Relaxed structures from a DFT study of the etch step (*O)3Si(CH3) + HCl(g) → (*O)2SiCl(CH3) + *OH (HCl breaking the Si-O back bond) on amorphous SiO2 with 4.1 Si-CH3 per nm²

They can include metastable forms, forms that only their symmetry keeps from distorting, and reference structures, such as a clean host or a free molecule. Many lattices were held, and may come from another functional. Learned potentials proposed many of the starting structures, and made any amorphous part.

A slab (6 C, 1 Cl, 25 H, 54 O and 29 Si atoms), relaxed in r2SCAN+rVV10 with the first 34 atoms held:
115
Lattice="12.0481 0 0 -0.1842 12.0409 0 0 0 25" pbc="T T F"
H 6.495 8.504 6
H 1.397 2.37 6.221
H 5.891 4.253 6.189
H 11.44 11.547 6.235
O 0.269 11.591 6.618
O 0.771 2.226 6.933
O 8.161 3.645 7.092
H 10.633 4.226 7.212
Si 6.606 3.958 7.436
Si 6.571 8.685 7.449
Si 0.771 0.764 7.654
O 7.192 10.182 7.744
H 2.94 4.14 7.884
Si 9.444 3.98 8.027
O 5.941 2.668 8.148
O 7.549 7.546 8.092
O 5.076 8.57 8.086
O 2.237 0.405 8.21
O 6.488 5.182 8.481
O 9.145 0.083 8.704
O 11.695 0.874 8.784
O 9.067 5.368 8.81
O 3.884 10.753 8.875
O 9.703 2.679 8.951
Si 7.654 6.183 8.968
Si 7.948 10.878 9.001
Si 3.326 0.06 9.347
Si 10.2 1.178 9.301
Si 4.285 9.267 9.312
O 8.806 9.659 9.647
O 2.968 8.441 9.835
O 6.863 11.426 10.101
O 5.329 9.28 10.562
O 2.308 11.819 10.685
Si 2.999 4.307 9.334
O 2.981 5.901 9.479
O 4.469 1.165 9.658
Si 5.352 2.52 9.664
O 4.372 3.752 9.984
O 1.784 3.622 10.165
O 7.33 6.445 10.531
Si 2.846 7.031 10.595
O 6.512 2.616 10.816
O 10.326 1.081 10.902
Si 9.222 9.478 11.204
O 1.414 6.828 11.335
O 10.701 10.042 11.441
O 11.703 3.269 11.552
O 4.144 7.029 11.58
Si 1.274 3.34 11.679
O 9.041 7.965 11.712
Si 7.104 11.444 11.711
O 9.016 3.14 11.827
Si 10.445 2.333 11.928
Si 4.976 8.397 11.915
Si 7.581 2.389 12.01
Si 7.697 7.087 11.967
Si 2.027 0.323 12.131
O 7.933 0.827 12.066
O 8.199 10.343 12.096
O 1.963 1.956 12.212
O 0.341 11.853 12.353
O 6.42 7.967 12.511
O 1.615 4.601 12.671
Si 11.462 10.605 12.748
O 5.881 11.227 12.744
Si 1.157 6.166 12.802
O 3.965 9.256 12.841
O 8.044 6.004 13.096
O 0.334 9.354 13.195
O 2.799 11.673 13.249
O 10.749 1.788 13.407
O 11.709 6.224 13.441
O 7.045 2.7 13.53
H 5.562 3.697 13.753
O 1.954 7.202 13.795
Si 3.386 10.313 13.93
O 10.422 11.2 13.862
Cl 4.441 4.319 13.967
H 8.834 3.513 14.312
H 10.348 4.319 14.272
Si 1.172 8.551 14.328
Si 6.002 11.181 14.405
Si 10.343 0.66 14.499
H 7.161 9.084 14.631
Si 8.55 5.908 14.657
H 8.335 10.383 14.744
O 8.778 0.966 14.836
C 9.402 4.278 14.816
O 6.227 0.66 14.942
Si 7.369 1.79 14.909
O 2.271 9.59 14.863
O 4.573 10.653 14.945
Si 11.325 6.665 15.003
O 9.739 7.002 14.992
C 7.33 10.085 15.032
O 0.078 8.045 15.4
H 6.236 5.719 15.541
H 6.888 7.345 15.705
H 0.378 0.735 15.782
H 9.604 3.978 15.844
H 11.954 4.392 15.839
C 7.138 6.284 15.785
C 11.362 0.837 16.016
H 7.266 10.036 16.123
C 11.927 5.41 16.227
H 7.076 3.852 16.276
C 7.173 2.783 16.446
H 11.211 1.815 16.481
H 0.895 5.688 16.519
H 11.109 0.067 16.749
H 7.407 6.095 16.829
H 6.264 2.44 16.948
H 8.015 2.619 17.123
H 11.316 5.415 17.134

A slab (6 C, 1 Cl, 25 H, 54 O and 29 Si atoms), relaxed in r2SCAN+rVV10 with the first 34 atoms held:
115
Lattice="12.0481 0 0 -0.1842 12.0409 0 0 0 25" pbc="T T F"
H 6.495 8.504 6
H 1.397 2.37 6.221
H 5.891 4.253 6.189
H 11.44 11.547 6.235
O 0.269 11.591 6.618
O 0.771 2.226 6.933
O 8.161 3.645 7.092
H 10.633 4.226 7.212
Si 6.606 3.958 7.436
Si 6.571 8.685 7.449
Si 0.771 0.764 7.654
O 7.192 10.182 7.744
H 2.94 4.14 7.884
Si 9.444 3.98 8.027
O 5.941 2.668 8.148
O 7.549 7.546 8.092
O 5.076 8.57 8.086
O 2.237 0.405 8.21
O 6.488 5.182 8.481
O 9.145 0.083 8.704
O 11.695 0.874 8.784
O 9.067 5.368 8.81
O 3.884 10.753 8.875
O 9.703 2.679 8.951
Si 7.654 6.183 8.968
Si 7.948 10.878 9.001
Si 3.326 0.06 9.347
Si 10.2 1.178 9.301
Si 4.285 9.267 9.312
O 8.806 9.659 9.647
O 2.968 8.441 9.835
O 6.863 11.426 10.101
O 5.329 9.28 10.562
O 2.308 11.819 10.685
Si 2.946 4.274 9.354
O 2.963 5.871 9.504
Si 5.341 2.517 9.632
O 4.477 1.149 9.662
O 4.314 3.702 10.007
O 1.708 3.601 10.193
O 7.385 6.457 10.539
O 6.641 2.653 10.569
Si 2.849 7.028 10.597
O 10.253 1.017 10.901
Si 9.282 9.553 11.202
O 1.436 6.811 11.362
O 10.833 9.914 11.406
O 4.142 7.043 11.588
Si 1.272 3.273 11.733
Si 7.153 11.555 11.724
O 9.039 3.119 11.847
O 11.714 3.056 11.795
O 8.993 8.083 11.8
Si 7.496 2.578 11.938
Si 4.984 8.407 11.916
Si 10.366 2.177 12.03
Si 7.717 7.106 11.978
O 8.444 10.644 12.044
Si 2.065 0.304 12.141
O 7.633 1.006 12.225
O 2.056 1.932 12.247
O 0.362 11.849 12.318
O 6.414 7.938 12.495
O 1.657 4.554 12.686
Si 11.651 10.47 12.683
Si 1.202 6.119 12.815
O 6.042 11.059 12.798
O 4.039 9.256 12.913
O 0.675 9.304 13.015
O 6.69 3.333 13.116
H 6.786 4.295 13.115
O 8.035 5.985 13.092
O 2.817 11.647 13.265
O 11.735 6.195 13.401
O 10.399 1.468 13.468
O 2.026 7.102 13.843
O 10.716 10.902 13.943
Si 3.47 10.34 13.982
H 10.27 4.06 14.12
Si 1.304 8.515 14.289
Si 6.208 10.931 14.44
H 8.714 3.306 14.512
H 6.83 8.568 14.508
Si 10.793 0.372 14.604
Si 8.584 5.76 14.644
H 8.254 9.585 14.738
H 1.092 1.163 14.782
C 9.395 4.112 14.772
Si 11.35 6.668 14.949
O 2.387 9.541 14.911
O 4.662 10.819 14.95
O 9.742 6.889 14.981
C 7.191 9.477 14.979
O 7.04 0.219 15.114
O 0.065 8.1 15.25
C 0.298 0.858 15.467
O 9.607 0.353 15.708
H 6.492 5.032 15.655
H 6.558 6.801 15.664
H 9.718 3.941 15.801
C 7.15 5.895 15.8
H 11.931 4.428 15.856
H 0.68 0.036 16.08
H 0.094 1.701 16.134
H 7.092 9.355 16.06
C -0.039 5.464 16.186
Si 8.115 0.445 16.314
H 1.018 5.684 16.361
H 7.496 5.867 16.837
Cl 7.73 2.32 17.06
H 11.492 5.556 17.145
H 8.284 10.382 17.551
C 7.783 11.332 17.746
H 6.737 11.138 17.998
H 8.256 11.788 18.619

A slab (6 C, 1 Cl, 25 H, 54 O and 29 Si atoms), relaxed in r2SCAN+rVV10 with the first 34 atoms held:
115
Lattice="12.0481 0 0 -0.1842 12.0409 0 0 0 25" pbc="T T F"
H 6.495 8.504 6
H 1.397 2.37 6.221
H 5.891 4.253 6.189
H 11.44 11.547 6.235
O 0.269 11.591 6.618
O 0.771 2.226 6.933
O 8.161 3.645 7.092
H 10.633 4.226 7.212
Si 6.606 3.958 7.436
Si 6.571 8.685 7.449
Si 0.771 0.764 7.654
O 7.192 10.182 7.744
H 2.94 4.14 7.884
Si 9.444 3.98 8.027
O 5.941 2.668 8.148
O 7.549 7.546 8.092
O 5.076 8.57 8.086
O 2.237 0.405 8.21
O 6.488 5.182 8.481
O 9.145 0.083 8.704
O 11.695 0.874 8.784
O 9.067 5.368 8.81
O 3.884 10.753 8.875
O 9.703 2.679 8.951
Si 7.654 6.183 8.968
Si 7.948 10.878 9.001
Si 3.326 0.06 9.347
Si 10.2 1.178 9.301
Si 4.285 9.267 9.312
O 8.806 9.659 9.647
O 2.968 8.441 9.835
O 6.863 11.426 10.101
O 5.329 9.28 10.562
O 2.308 11.819 10.685
Si 2.992 4.306 9.335
O 2.986 5.901 9.479
O 4.471 1.163 9.658
Si 5.353 2.521 9.665
O 4.362 3.746 9.987
O 1.772 3.633 10.17
O 7.331 6.456 10.527
Si 2.85 7.031 10.596
O 6.513 2.629 10.811
O 10.334 1.086 10.902
Si 9.226 9.487 11.204
O 1.423 6.82 11.342
O 10.704 10.052 11.437
O 11.709 3.272 11.593
O 4.15 7.029 11.583
Si 1.282 3.341 11.691
O 9.05 7.975 11.715
Si 7.11 11.458 11.71
O 9.018 3.146 11.818
Si 10.44 2.332 11.936
Si 4.988 8.395 11.917
Si 7.572 2.412 12.019
Si 7.711 7.087 11.962
Si 2.027 0.322 12.131
O 7.925 0.844 12.059
O 8.204 10.356 12.096
O 1.978 1.955 12.206
O 0.339 11.862 12.362
O 6.432 7.96 12.513
O 1.661 4.598 12.682
O 5.89 11.231 12.749
Si 1.175 6.158 12.811
Si 11.46 10.611 12.75
O 3.987 9.246 12.862
O 8.072 5.984 13.065
O 0.339 9.361 13.19
O 2.803 11.658 13.235
O 10.722 1.767 13.411
O 11.724 6.204 13.445
O 7.048 2.727 13.531
O 1.957 7.205 13.802
Si 3.383 10.307 13.932
O 10.412 11.188 13.866
H 10.411 4.317 14.166
H 8.939 3.437 14.285
Si 1.164 8.552 14.326
Si 5.994 11.196 14.407
Si 10.309 0.645 14.506
Si 8.573 5.835 14.62
C 9.49 4.238 14.748
H 8.313 10.335 14.709
O 8.734 0.943 14.827
H 7.082 9.082 14.752
O 6.18 0.694 14.928
Si 7.351 1.82 14.888
O 2.269 9.585 14.866
O 4.56 10.682 14.95
Si 11.323 6.652 15.005
O 9.728 6.957 14.994
C 7.311 10.105 15.064
H 4.404 1.419 15.306
H 6.303 5.4 15.449
O 0.059 8.047 15.388
Cl 3.365 2.142 15.589
H 6.725 7.105 15.593
C 7.109 6.089 15.715
H 0.325 0.71 15.816
H 9.754 3.96 15.767
H -0.023 4.402 15.84
C 11.306 0.82 16.035
C 11.945 5.414 16.238
H 7.299 10.138 16.157
H 11.157 1.798 16.501
C 7.147 2.747 16.459
H 6.134 3.157 16.508
H 7.853 3.551 16.641
H 0.893 5.73 16.56
H 11.037 0.052 16.765
H 7.349 5.951 16.772
H 11.31 5.384 17.129
H 7.24 2.017 17.27

A slab (6 C, 1 Cl, 25 H, 54 O and 29 Si atoms), relaxed in r2SCAN+rVV10 with the first 34 atoms held:
115
Lattice="12.0481 0 0 -0.1842 12.0409 0 0 0 25" pbc="T T F"
H 6.495 8.504 6
H 1.397 2.37 6.221
H 5.891 4.253 6.189
H 11.44 11.547 6.235
O 0.269 11.591 6.618
O 0.771 2.226 6.933
O 8.161 3.645 7.092
H 10.633 4.226 7.212
Si 6.606 3.958 7.436
Si 6.571 8.685 7.449
Si 0.771 0.764 7.654
O 7.192 10.182 7.744
H 2.94 4.14 7.884
Si 9.444 3.98 8.027
O 5.941 2.668 8.148
O 7.549 7.546 8.092
O 5.076 8.57 8.086
O 2.237 0.405 8.21
O 6.488 5.182 8.481
O 9.145 0.083 8.704
O 11.695 0.874 8.784
O 9.067 5.368 8.81
O 3.884 10.753 8.875
O 9.703 2.679 8.951
Si 7.654 6.183 8.968
Si 7.948 10.878 9.001
Si 3.326 0.06 9.347
Si 10.2 1.178 9.301
Si 4.285 9.267 9.312
O 8.806 9.659 9.647
O 2.968 8.441 9.835
O 6.863 11.426 10.101
O 5.329 9.28 10.562
O 2.308 11.819 10.685
Si 3.001 4.31 9.334
O 2.99 5.904 9.475
O 4.469 1.165 9.659
Si 5.352 2.519 9.664
O 4.372 3.751 9.983
O 1.785 3.635 10.17
O 7.33 6.447 10.531
Si 2.848 7.032 10.594
O 6.512 2.617 10.816
O 10.324 1.075 10.902
Si 9.22 9.477 11.204
O 1.415 6.827 11.329
O 10.698 10.042 11.438
O 11.701 3.264 11.549
O 4.142 7.032 11.584
Si 1.271 3.344 11.681
O 9.04 7.965 11.716
Si 7.102 11.444 11.712
O 9.019 3.137 11.814
Si 10.444 2.327 11.925
Si 4.976 8.399 11.917
Si 7.584 2.392 12.007
Si 7.695 7.085 11.969
Si 2.022 0.327 12.128
O 7.927 0.827 12.074
O 8.198 10.344 12.097
O 1.964 1.961 12.211
O 0.331 11.866 12.343
O 6.42 7.966 12.513
O 1.595 4.606 12.679
Si 11.459 10.614 12.741
O 5.88 11.221 12.744
Si 1.145 6.174 12.796
O 3.965 9.257 12.847
O 8.04 5.995 13.092
O 0.346 9.372 13.184
O 2.786 11.671 13.249
O 10.742 1.783 13.404
O 11.691 6.249 13.42
O 7.062 2.716 13.53
H 5.57 3.687 13.693
Cl 4.417 4.273 13.824
O 1.94 7.205 13.794
Si 3.379 10.315 13.931
O 10.416 11.2 13.859
H 10.38 4.348 14.167
H 8.91 3.471 14.298
Si 1.163 8.56 14.322
Si 5.995 11.187 14.405
Si 10.341 0.659 14.502
Si 8.556 5.87 14.647
H 7.122 9.075 14.693
H 8.32 10.358 14.728
C 9.467 4.267 14.761
O 6.223 0.671 14.926
O 8.779 0.977 14.854
Si 7.368 1.799 14.906
O 2.269 9.587 14.867
O 4.563 10.668 14.946
Si 11.313 6.676 14.989
O 9.721 6.988 14.997
C 7.316 10.09 15.048
O 0.052 8.065 15.384
H 6.288 5.512 15.559
H 6.788 7.195 15.681
H 0.382 0.7 15.77
H 9.743 3.979 15.775
H -0.03 4.413 15.785
C 7.135 6.163 15.786
C 11.37 0.825 16.011
H 7.276 10.084 16.142
C 11.951 5.421 16.195
C 7.116 2.768 16.443
H 6.111 3.2 16.426
H 11.241 1.806 16.475
H 0.907 5.73 16.499
H 7.829 3.561 16.644
H 11.107 0.062 16.748
H 7.422 6.017 16.831
H 11.336 5.383 17.099
H 7.147 2.055 17.273

A slab (6 C, 1 Cl, 25 H, 54 O and 29 Si atoms), relaxed in r2SCAN+rVV10 with the first 34 atoms held:
115
Lattice="12.0481 0 0 -0.1842 12.0409 0 0 0 25" pbc="T T F"
H 6.495 8.504 6
H 1.397 2.37 6.221
H 5.891 4.253 6.189
H 11.44 11.547 6.235
O 0.269 11.591 6.618
O 0.771 2.226 6.933
O 8.161 3.645 7.092
H 10.633 4.226 7.212
Si 6.606 3.958 7.436
Si 6.571 8.685 7.449
Si 0.771 0.764 7.654
O 7.192 10.182 7.744
H 2.94 4.14 7.884
Si 9.444 3.98 8.027
O 5.941 2.668 8.148
O 7.549 7.546 8.092
O 5.076 8.57 8.086
O 2.237 0.405 8.21
O 6.488 5.182 8.481
O 9.145 0.083 8.704
O 11.695 0.874 8.784
O 9.067 5.368 8.81
O 3.884 10.753 8.875
O 9.703 2.679 8.951
Si 7.654 6.183 8.968
Si 7.948 10.878 9.001
Si 3.326 0.06 9.347
Si 10.2 1.178 9.301
Si 4.285 9.267 9.312
O 8.806 9.659 9.647
O 2.968 8.441 9.835
O 6.863 11.426 10.101
O 5.329 9.28 10.562
O 2.308 11.819 10.685
Si 2.999 4.306 9.335
O 2.987 5.9 9.48
O 4.468 1.164 9.657
Si 5.355 2.517 9.666
O 4.369 3.747 9.987
O 1.78 3.627 10.169
O 7.331 6.45 10.528
Si 2.846 7.031 10.596
O 6.508 2.606 10.821
O 10.337 1.091 10.901
Si 9.221 9.485 11.205
O 1.416 6.819 11.337
O 10.695 10.06 11.446
O 11.708 3.281 11.582
O 4.144 7.029 11.585
Si 1.281 3.345 11.687
O 9.048 7.97 11.71
Si 7.105 11.454 11.712
O 9.008 3.152 11.797
Si 10.432 2.348 11.921
Si 4.981 8.397 11.916
Si 7.577 2.397 12.023
Si 7.708 7.086 11.962
Si 2.026 0.323 12.131
O 7.944 0.831 12.075
O 8.191 10.343 12.096
O 1.974 1.959 12.215
O 0.336 11.868 12.363
O 6.425 7.956 12.508
O 1.659 4.601 12.68
O 5.877 11.237 12.739
Si 1.17 6.163 12.809
O 3.974 9.253 12.848
Si 11.451 10.623 12.757
O 8.068 5.993 13.075
O 0.324 9.372 13.204
O 2.798 11.67 13.246
O 10.694 1.8 13.404
O 7.073 2.709 13.54
O 11.724 6.205 13.452
O 1.956 7.215 13.792
Si 3.387 10.314 13.931
O 10.406 11.219 13.868
H 10.39 4.33 14.206
H 8.9 3.478 14.295
Si 1.164 8.56 14.328
Si 6.005 11.18 14.401
Si 10.348 0.68 14.516
Si 8.565 5.87 14.636
H 7.148 9.068 14.56
H 8.331 10.35 14.739
C 9.46 4.262 14.775
O 6.25 0.654 14.943
Si 7.355 1.822 14.914
O 2.27 9.592 14.862
O 4.571 10.666 14.944
O 8.792 0.988 14.953
Si 11.324 6.658 15.011
O 9.734 6.982 14.991
C 7.317 10.052 15.002
O 0.071 8.045 15.396
H 6.283 5.501 15.461
H 0.45 0.84 15.642
H 6.751 7.196 15.592
C 7.106 6.17 15.723
H 9.705 3.969 15.796
H -0.025 4.406 15.841
C 11.454 0.863 15.97
H 7.241 9.96 16.089
C 11.929 5.414 16.247
C 7.06 2.797 16.441
H 6.057 3.229 16.384
H 11.283 1.81 16.491
H 0.867 5.734 16.593
H 11.316 0.053 16.69
H 7.765 3.597 16.651
H 7.34 6.035 16.782
H 8.679 0.163 16.861
H 11.277 5.369 17.124
H 7.064 2.104 17.286
Cl 8.448 11.823 18.093

A slab (6 C, 1 Cl, 25 H, 54 O and 29 Si atoms), relaxed in r2SCAN+rVV10 with the first 34 atoms held:
115
Lattice="12.0481 0 0 -0.1842 12.0409 0 0 0 25" pbc="T T F"
H 6.495 8.504 6
H 1.397 2.37 6.221
H 5.891 4.253 6.189
H 11.44 11.547 6.235
O 0.269 11.591 6.618
O 0.771 2.226 6.933
O 8.161 3.645 7.092
H 10.633 4.226 7.212
Si 6.606 3.958 7.436
Si 6.571 8.685 7.449
Si 0.771 0.764 7.654
O 7.192 10.182 7.744
H 2.94 4.14 7.884
Si 9.444 3.98 8.027
O 5.941 2.668 8.148
O 7.549 7.546 8.092
O 5.076 8.57 8.086
O 2.237 0.405 8.21
O 6.488 5.182 8.481
O 9.145 0.083 8.704
O 11.695 0.874 8.784
O 9.067 5.368 8.81
O 3.884 10.753 8.875
O 9.703 2.679 8.951
Si 7.654 6.183 8.968
Si 7.948 10.878 9.001
Si 3.326 0.06 9.347
Si 10.2 1.178 9.301
Si 4.285 9.267 9.312
O 8.806 9.659 9.647
O 2.968 8.441 9.835
O 6.863 11.426 10.101
O 5.329 9.28 10.562
O 2.308 11.819 10.685
Si 2.994 4.305 9.335
O 2.987 5.9 9.477
O 4.471 1.163 9.659
Si 5.354 2.52 9.666
O 4.363 3.746 9.987
O 1.774 3.63 10.168
O 7.332 6.454 10.528
Si 2.85 7.03 10.594
O 6.513 2.627 10.812
O 10.333 1.085 10.902
Si 9.225 9.486 11.204
O 1.422 6.819 11.339
O 10.703 10.052 11.439
O 11.709 3.271 11.591
O 4.149 7.028 11.581
Si 1.282 3.34 11.689
O 9.05 7.974 11.714
Si 7.109 11.457 11.71
O 9.018 3.145 11.818
Si 10.44 2.332 11.935
Si 4.988 8.394 11.916
Si 7.573 2.41 12.02
Si 7.712 7.085 11.963
Si 2.026 0.321 12.131
O 7.925 0.842 12.062
O 8.202 10.353 12.096
O 1.977 1.954 12.207
O 0.338 11.861 12.362
O 6.431 7.958 12.513
O 1.66 4.597 12.679
O 5.887 11.23 12.747
Si 1.174 6.157 12.807
Si 11.458 10.611 12.752
O 3.987 9.245 12.861
O 8.075 5.985 13.068
O 0.336 9.36 13.194
O 2.8 11.657 13.236
O 10.723 1.768 13.41
O 11.723 6.205 13.442
O 7.05 2.727 13.532
O 1.957 7.204 13.798
Si 3.382 10.306 13.931
O 10.41 11.19 13.867
H 10.41 4.312 14.169
H 8.936 3.435 14.292
Si 1.164 8.55 14.326
Si 5.994 11.194 14.405
Si 10.312 0.648 14.507
Si 8.576 5.834 14.623
H 7.095 9.084 14.725
H 8.314 10.349 14.737
O 8.74 0.949 14.836
C 9.489 4.236 14.752
O 6.185 0.691 14.927
Si 7.352 1.821 14.889
O 2.27 9.582 14.865
O 4.559 10.684 14.949
Si 11.329 6.645 15.006
O 9.734 6.951 15.001
C 7.307 10.102 15.063
H 4.39 1.401 15.327
H 6.3 5.415 15.444
O 0.063 8.04 15.39
Cl 3.36 2.124 15.632
H 6.74 7.115 15.6
C 7.112 6.093 15.717
H 0.337 0.704 15.806
H 9.755 3.959 15.771
H -0.003 4.393 15.817
C 11.321 0.822 16.03
C 11.958 5.4 16.227
H 7.268 10.113 16.157
H 11.18 1.803 16.49
C 7.135 2.75 16.456
H 6.133 3.187 16.482
H 0.905 5.72 16.549
H 7.858 3.535 16.658
H 11.048 0.059 16.765
H 7.349 5.946 16.774
H 11.327 5.354 17.12
H 7.187 2.017 17.268

A slab (6 C, 1 Cl, 25 H, 54 O and 29 Si atoms), relaxed in r2SCAN+rVV10 with the first 34 atoms held:
115
Lattice="12.0481 0 0 -0.1842 12.0409 0 0 0 25" pbc="T T F"
H 6.495 8.504 6
H 1.397 2.37 6.221
H 5.891 4.253 6.189
H 11.44 11.547 6.235
O 0.269 11.591 6.618
O 0.771 2.226 6.933
O 8.161 3.645 7.092
H 10.633 4.226 7.212
Si 6.606 3.958 7.436
Si 6.571 8.685 7.449
Si 0.771 0.764 7.654
O 7.192 10.182 7.744
H 2.94 4.14 7.884
Si 9.444 3.98 8.027
O 5.941 2.668 8.148
O 7.549 7.546 8.092
O 5.076 8.57 8.086
O 2.237 0.405 8.21
O 6.488 5.182 8.481
O 9.145 0.083 8.704
O 11.695 0.874 8.784
O 9.067 5.368 8.81
O 3.884 10.753 8.875
O 9.703 2.679 8.951
Si 7.654 6.183 8.968
Si 7.948 10.878 9.001
Si 3.326 0.06 9.347
Si 10.2 1.178 9.301
Si 4.285 9.267 9.312
O 8.806 9.659 9.647
O 2.968 8.441 9.835
O 6.863 11.426 10.101
O 5.329 9.28 10.562
O 2.308 11.819 10.685
Si 2.939 4.286 9.35
O 2.984 5.881 9.508
Si 5.338 2.521 9.648
O 4.482 1.147 9.66
O 4.299 3.699 10.002
O 1.689 3.626 10.178
O 7.339 6.46 10.528
Si 2.861 7.033 10.606
O 6.548 2.667 10.719
O 10.262 1.062 10.903
Si 9.255 9.499 11.202
O 1.443 6.81 11.36
O 10.786 9.921 11.414
O 4.151 7.058 11.603
Si 1.235 3.3 11.713
O 9.02 8.008 11.744
Si 7.141 11.507 11.705
O 11.672 3.133 11.767
O 8.99 3.142 11.921
Si 5.004 8.416 11.932
Si 10.352 2.219 12.039
Si 7.496 2.496 12.022
Si 7.711 7.082 11.972
Si 2.005 0.301 12.116
O 7.806 0.927 12.144
O 8.327 10.49 12.075
O 1.986 1.931 12.208
O 0.311 11.842 12.279
O 6.442 7.968 12.52
O 1.663 4.557 12.681
Si 11.603 10.476 12.689
O 5.924 11.196 12.727
Si 1.201 6.124 12.815
O 4.057 9.277 12.923
O 0.634 9.317 13.032
O 8.066 5.965 13.059
O 2.75 11.647 13.248
O 6.72 2.983 13.366
O 11.74 6.188 13.406
O 10.455 1.522 13.476
H 3.848 2.018 13.593
O 2.025 7.118 13.833
O 10.659 10.93 13.926
Si 3.434 10.353 13.967
H 10.222 4.115 14.327
Si 1.284 8.519 14.292
Si 6.084 11.267 14.377
C 4.204 2.405 14.546
Si 10.723 0.389 14.625
H 8.674 3.345 14.594
H 3.907 3.457 14.605
Si 8.526 5.835 14.637
Si 6.022 2.275 14.668
H 7.025 9.097 14.693
H 8.33 10.276 14.706
O 6.626 0.762 14.796
C 9.295 4.175 14.906
Si 11.335 6.668 14.949
O 9.74 6.919 14.948
O 2.375 9.543 14.905
O 4.593 10.92 14.93
H 1.113 0.676 14.964
C 7.31 10.091 15.042
O 0.066 8.089 15.264
H 8.592 0.618 15.378
H 3.711 1.857 15.352
H 6.178 5.797 15.401
C 0.209 0.763 15.572
O 9.489 0.415 15.672
C 7.096 6.3 15.708
H 6.928 7.377 15.653
H 11.881 4.424 15.877
H 0.168 1.779 15.974
H 9.539 4.027 15.961
H 7.3 10.099 16.135
C -0.083 5.462 16.199
H 0.307 0.075 16.415
Cl 6.589 3.135 16.436
H 0.973 5.675 16.391
H 7.284 6.048 16.754
H 11.434 5.566 17.15

A slab (6 C, 1 Cl, 25 H, 54 O and 29 Si atoms), relaxed in r2SCAN+rVV10 with the first 34 atoms held:
115
Lattice="12.0481 0 0 -0.1842 12.0409 0 0 0 25" pbc="T T F"
H 6.495 8.504 6
H 1.397 2.37 6.221
H 5.891 4.253 6.189
H 11.44 11.547 6.235
O 0.269 11.591 6.618
O 0.771 2.226 6.933
O 8.161 3.645 7.092
H 10.633 4.226 7.212
Si 6.606 3.958 7.436
Si 6.571 8.685 7.449
Si 0.771 0.764 7.654
O 7.192 10.182 7.744
H 2.94 4.14 7.884
Si 9.444 3.98 8.027
O 5.941 2.668 8.148
O 7.549 7.546 8.092
O 5.076 8.57 8.086
O 2.237 0.405 8.21
O 6.488 5.182 8.481
O 9.145 0.083 8.704
O 11.695 0.874 8.784
O 9.067 5.368 8.81
O 3.884 10.753 8.875
O 9.703 2.679 8.951
Si 7.654 6.183 8.968
Si 7.948 10.878 9.001
Si 3.326 0.06 9.347
Si 10.2 1.178 9.301
Si 4.285 9.267 9.312
O 8.806 9.659 9.647
O 2.968 8.441 9.835
O 6.863 11.426 10.101
O 5.329 9.28 10.562
O 2.308 11.819 10.685
Si 2.94 4.286 9.35
O 2.986 5.881 9.509
Si 5.339 2.52 9.648
O 4.482 1.147 9.66
O 4.3 3.698 10.002
O 1.69 3.627 10.177
O 7.34 6.458 10.529
Si 2.861 7.033 10.606
O 6.551 2.664 10.716
O 10.263 1.063 10.904
Si 9.253 9.498 11.202
O 1.442 6.808 11.358
O 10.784 9.92 11.414
O 4.15 7.059 11.604
Si 1.236 3.301 11.711
O 9.02 8.006 11.743
Si 7.141 11.509 11.705
O 11.672 3.138 11.766
O 8.991 3.143 11.923
Si 5.004 8.418 11.933
Si 10.354 2.222 12.04
Si 7.498 2.495 12.02
Si 7.709 7.082 11.973
Si 2.002 0.301 12.116
O 7.812 0.926 12.144
O 8.323 10.487 12.075
O 1.982 1.93 12.205
O 0.309 11.841 12.278
O 6.442 7.97 12.52
O 1.667 4.557 12.679
Si 11.601 10.475 12.689
O 5.922 11.205 12.727
Si 1.205 6.123 12.815
O 4.06 9.28 12.924
O 0.632 9.316 13.034
O 8.06 5.968 13.067
O 2.747 11.647 13.248
O 6.717 2.983 13.36
O 11.745 6.183 13.41
O 10.463 1.526 13.478
H 3.862 2.013 13.546
O 2.028 7.119 13.831
O 10.654 10.93 13.923
Si 3.434 10.356 13.967
H 10.212 4.119 14.347
Si 1.287 8.518 14.291
Si 6.083 11.274 14.377
C 4.196 2.38 14.515
Si 10.72 0.389 14.624
H 3.88 3.424 14.598
H 8.658 3.355 14.588
Si 8.523 5.845 14.644
Si 6.013 2.275 14.659
H 7.006 9.102 14.697
H 8.325 10.267 14.69
O 6.63 0.767 14.8
C 9.28 4.179 14.915
O 9.745 6.92 14.948
O 2.378 9.543 14.904
O 4.592 10.928 14.93
H 1.103 0.723 14.959
Si 11.339 6.666 14.952
C 7.307 10.094 15.037
H 3.699 1.801 15.297
O 0.073 8.087 15.265
H 8.586 0.62 15.371
H 6.175 5.853 15.433
C 0.204 0.749 15.579
O 9.481 0.414 15.666
C 7.109 6.336 15.725
H 6.967 7.417 15.675
H 11.831 4.423 15.922
H 0.141 1.738 16.042
H 9.509 4.021 15.972
H 7.306 10.11 16.13
C -0.083 5.466 16.209
H 0.33 0.014 16.38
Cl 6.551 3.159 16.423
H 0.986 5.644 16.361
H 7.309 6.08 16.769
H 11.47 5.621 17.172
